Computed properties of NaPSSe2 (Immm)

NaPSSe2 was built from CsPSSe2 (Immm; itself a constructed crystal) by replacing Cs by Na.

How was it computed?
HSE06: hybrid DFT (our DFT code), gave the structure
r2SCAN: meta-GGA DFT (our DFT code), relaxed for itself
r2SCAN+SOC: meta-GGA DFT (our DFT code), relaxed for itself

Computing times, on virtual CPUs of a shared AMD EPYC server
Method | k-points | One run
HSE06 (our DFT code) | 5×5×5 | 41 s on 6 CPUs
r2SCAN (our DFT code) | 5×5×5 | 62 s on 1 CPU
r2SCAN+SOC (our DFT code) | 5×5×5 | 70 s on 2 CPUs
One run is the wall time to compute the 10-atom cell from scratch, at fixed geometry with those k-points, plus any analysis of its bands, orbitals and charges, which differs between methods.

A machine-learned potential finds that this structure, once disturbed, distorts and gains at least 52 meV per atom. The formation energy's elemental references include orthorhombic P and the S8 molecule.

Where are the atoms?
Orthorhombic, Immm (No. 71), with a = 7.368 Å, b = 8.534 Å, c = 9.209 Å
P 4i (0, 0, 0.340)
S 4h (0, 0.181, 1/2)
Se 8m (0.243, 0, 0.215)
Na 4g (0, 0.203, 0)

P has 2 S at 2.13 and 2 Se at 2.13 Å.

What is known of its stability?
At 0 K, HSE06 finds it unstable, with imaginary vibration at the zone centre (down to 43i cm⁻¹).

What does the calculation predict?
Property | Method and value
Band gap (eV) | HSE06 gives 2.04, r2SCAN gives 1.31, r2SCAN+SOC gives 1.30
Formation energy (eV/atom) | HSE06 gives −0.493, r2SCAN gives −0.525, r2SCAN+SOC gives −0.524
Volume per atom (Å³) | HSE06 gives 28.95, r2SCAN gives 27.54, r2SCAN+SOC gives 27.55
Harmonic-mean electron mass (m_e) | r2SCAN gives 0.584
Highest TO phonon at Γ (cm⁻¹) | HSE06 gives 541, r2SCAN gives 522

In HSE06 the gap is nearly direct. Local-orbital PBEsol in the program SIESTA disagrees on the band gap, giving 0.69 eV. PBEsol in our DFT code disagrees on the band gap, giving 0.77 eV. TM in the program VASP has no result, as its relaxation didn't settle in 14 steps.